Relaxed point defects in Cs2BeAsTiAlO8 (P21)

Each is one defect in a periodic cell, named by the atoms that it adds and removes. Nearby atoms may have rearranged, and its site needn't be the most stable one. Unless it was free, the lattice is the bulk crystal's, which may come from another functional.

One O vacancy (Al6As6Be6Cs12O47Ti6), relaxed in r2SCAN:
83
Lattice="-0.0155 -5.4605 -9.2114 9.3071 0 9.3561 0.0311 -5.4605 18.4227" pbc="T T T"
O 2.293 -5.348 -4.665
O 2.813 -6.379 -2.199
Cs 4.761 -3.932 -1.787
O 0.084 -6.787 -1.441
O 0.05 -1.272 -1.427
Al 1.729 -6.899 -0.876
O 2.077 -3.055 -0.399
O 2.058 -5.839 0.469
O 7.193 -5.786 0.597
Al 7.571 -4.15 1.048
Ti 1.691 -4.145 1.011
Cs 4.55 -6.7 1.931
O 2.68 -3.736 2.428
O 6.48 -3.665 2.367
Be 3.026 -3.923 3.963
As 6.231 -3.911 4.035
O 4.596 -3.929 4.318
O 2.349 -5.368 4.531
O 6.948 -5.37 4.494
O 2.351 -8.122 4.853
O 2.356 -2.617 4.868
O 6.948 -2.63 4.865
O 4.697 -1.08 5.029
O 4.706 -6.708 5.05
As 3.071 -6.671 5.332
Be 6.282 -6.662 5.393
As 3.075 -1.175 5.354
Be 6.322 -1.116 5.394
Cs 9.201 -4.114 6.474
O 6.643 -6.486 6.929
O 2.834 -6.451 7.003
O 6.589 -1.019 6.976
Cs 4.774 -3.984 7.433
O 0.085 -6.739 7.779
Al 1.731 -6.896 8.326
Ti 7.619 -6.899 8.359
Ti 7.591 -1.401 8.387
O 2.101 -8.531 8.814
O 2.199 -3.055 8.783
O 7.23 -8.585 8.889
O 7.24 -3.105 8.92
O 2.134 -5.851 9.659
O 7.23 -5.798 9.756
Ti 1.7 -9.596 10.216
Ti 1.766 -4.148 10.179
Al 7.59 -4.172 10.255
O 9.233 -4.014 10.82
Cs 4.642 -6.706 11.149
O 6.611 -9.121 11.623
O 2.719 -3.76 11.631
O 6.468 -3.73 11.567
O 2.691 -9.182 11.673
Cs 9.246 -6.916 12.345
Cs 9.281 -1.4 12.334
Be 2.642 -9.368 13.18
As 6.241 -3.957 13.242
Be 3.045 -3.938 13.167
As 6.082 -9.385 13.299
O 4.61 -4.027 13.544
O 2.363 -5.419 13.716
O 6.968 -5.396 13.725
O 6.967 -2.648 14.031
O 7.003 -8.105 14.092
O 2.349 -8.159 14.16
O 4.711 -6.848 14.283
As 3.089 -6.677 14.568
Be 6.34 -6.728 14.629
Cs 9.242 -9.563 15.546
Cs 9.304 -4.127 15.591
O 6.615 -6.455 16.186
O 2.833 -6.425 16.229
Cs 4.77 -3.951 16.647
Al 1.726 -6.886 17.551
Ti 7.623 -6.863 17.59
O 7.253 -8.566 18.123
O 2.081 -5.828 18.899
O 7.243 -5.792 19.007
Al 7.612 -4.147 19.482
O 9.306 -4.011 19.914
O 9.255 -9.466 20.03
Cs 4.627 -6.673 20.347
Cs 9.238 -6.743 21.526
O 7.023 -5.357 22.969
